Relaxed structures: Im-3m K(100) on Pm-3m NbRh3(100)

1 cell of K(100) on 2 of NbRh3(100), with [010] along [011]; the film is strained by +2.9% and +2.9% in the plane and −3.5% along its normal. The learned potential PET-MAD placed the film on the substrate, for up to three pairs of terminations. DFT then relaxed up to 6 Å on each side of the interface, with the rest of the substrate held and the rest of the film rigid, and the same atoms of each slab alone.

The interface (K5Nb6Rh18), relaxed in r2SCAN+rVV10:
29
Lattice="3.8597 3.8597 0 -3.8597 3.8597 0 0 0 34.56" pbc="T T F"
Rh -1.93 1.93 6.707
Rh 1.93 1.93 6.707
Nb -3.857 3.859 6.754
Nb 0.002 3.859 6.754
Rh -0.001 1.928 8.566
Rh -1.932 3.86 8.566
Rh 1.928 3.86 8.566
Rh -0.001 5.788 8.566
Rh -1.929 1.93 10.516
Rh 1.93 1.93 10.516
Nb -0.001 0.001 10.554
Nb -0.001 3.86 10.554
Rh 0 1.93 12.425
Rh -1.93 3.86 12.425
Rh 1.929 3.86 12.424
Rh 0 5.789 12.424
Rh -1.931 1.93 14.341
Rh -1.929 5.79 14.341
Nb 0 3.861 14.465
Nb 0 7.718 14.458
Rh 0 1.928 16.191
Rh -1.933 3.86 16.193
Rh 1.932 3.86 16.193
Rh 0 5.793 16.196
K -0.003 3.841 18.75
K -0.004 0.038 18.843
K -0.076 5.052 22.833
K -0.065 1.189 25.292
K -0.044 5.05 27.847

The strained slab of Im-3m K(100) alone (K5), relaxed in r2SCAN+rVV10:
5
Lattice="3.8597 3.8597 0 -3.8597 3.8597 0 0 0 24" pbc="T T F"
K -0.043 5.015 6.979
K -0.067 1.149 9.523
K -0.078 5.014 12.007
K -0.066 1.151 14.466
K -0.046 5.012 17.021

The interface (K5Nb6Rh18), relaxed in r2SCAN+rVV10:
29
Lattice="3.8597 3.8597 0 -3.8597 3.8597 0 0 0 34.56" pbc="T T F"
Rh 0.002 1.93 6.547
Rh -1.927 3.857 6.547
Rh 1.933 3.857 6.547
Rh 0.002 5.789 6.547
Nb 0 0 8.303
Nb 0 3.859 8.303
Rh -1.93 5.788 8.344
Rh 1.93 5.788 8.344
Rh 0.001 1.929 10.279
Rh -1.931 3.859 10.28
Rh 1.929 3.859 10.28
Rh 0.001 5.788 10.279
Nb -0.001 3.857 12.17
Nb 3.859 3.859 12.171
Rh -1.93 5.788 12.198
Rh 1.929 5.788 12.196
Rh -0.003 1.928 14.156
Rh -1.931 3.855 14.156
Rh 1.928 3.863 14.155
Rh 0.005 5.788 14.155
Nb 3.843 3.847 15.943
Nb -0.013 3.855 15.945
Rh -1.925 5.791 16.032
Rh -1.921 1.933 16.082
K 1.655 1.77 18.986
K 1.685 5.662 19.237
K 2 2.151 23.036
K -1.849 2.148 25.495
K 2.032 2.149 28.05
